Relaxed surfaces of Ni2Pd (I4/mmm)

Miller indices refer to the conventional cell with roughly a = 2.6 Å, c = 10.7 Å. A slab's termination, or an adsorbate's site, needn't be the most stable one. Unless it was free, the lattice is the bulk crystal's, which may come from another functional.

A (103) slab (10 Ni and 5 Pd atoms, net moment 10.1 μB), relaxed in r2SCAN:
15
Lattice="2.645 0 0 -1.3225 6.5401 0 0 0 22.8224" pbc="T T F"
Pd 1.322 4.867 7.129
Ni 1.322 0.541 7.313
Ni 0 2.549 7.253
Ni 0 1.049 9.274
Pd 1.322 3.325 9.332
Ni 0 5.532 9.305
Ni 1.322 5.995 11.309
Pd 1.322 1.727 11.411
Ni 0 3.998 11.513
Pd 1.322 0.128 13.49
Ni 0 2.404 13.548
Ni 1.322 4.461 13.517
Ni 1.322 2.912 15.509
Ni 0 0.904 15.569
Pd 0 5.126 15.694

A (001) slab (6 Ni and 3 Pd atoms, net moment 5.6 μB), relaxed in r2SCAN with the first 3 atoms held:
9
Lattice="2.645 0 0 0 2.645 0 0 0 28.0362" pbc="T T F"
Ni 1.322 1.322 12.339
Ni 0 0 13.855
Pd 1.322 1.322 15.697
Ni 0 0 7.191
Ni 1.322 1.322 8.641
Pd 0 0 10.503
Ni 0 0 17.541
Ni 1.322 1.322 19.064
Pd 0 0 20.851

A (102) slab (18 Ni and 9 Pd atoms, net moment 17.9 μB), relaxed in r2SCAN:
27
Lattice="2.645 0 0 0 11.6667 0 0 0 24.3972" pbc="T T F"
Ni 0 6.177 7.35
Pd 1.322 3.985 7.433
Ni 0 1.749 7.959
Ni 1.322 11.448 8.359
Pd 0 9.243 8.552
Ni 1.322 7.077 9.089
Ni 0 5.052 9.457
Pd 1.322 2.869 9.883
Ni 0 0.612 10.205
Ni 1.322 10.251 10.575
Pd 0 8.077 11.042
Ni 1.322 5.802 11.345
Ni 0 3.887 11.924
Pd 1.322 1.636 12.199
Ni 0 11.052 12.473
Ni 1.322 9.136 13.053
Pd 0 6.861 13.355
Ni 1.322 4.687 13.822
Ni 0 2.66 14.192
Pd 1.322 0.403 14.514
Ni 0 9.887 14.94
Ni 1.322 7.861 15.308
Pd 0 5.695 15.845
Ni 1.322 3.49 16.038
Ni 0 1.523 16.438
Ni 0 8.761 17.047
Pd 1.322 10.953 16.964

A (101) slab (10 Ni and 5 Pd atoms, net moment 9.6 μB), relaxed in r2SCAN:
15
Lattice="2.645 0 0 -1.3225 5.3648 0 0 0 26.1888" pbc="T T F"
Ni 1.322 1.444 7.351
Pd 1.322 4.68 7.873
Ni 0 2.675 8.867
Ni 1.322 0.761 9.648
Pd 1.322 4.073 10.551
Ni 0 1.934 11.338
Ni 1.322 0.16 12.271
Pd 1.322 3.409 13.094
Ni 0 1.293 13.918
Ni 0 4.884 14.851
Pd 1.322 2.744 15.638
Ni 0 0.692 16.541
Ni 0 4.143 17.322
Pd 1.322 2.137 18.315
Ni 0 0.009 18.838
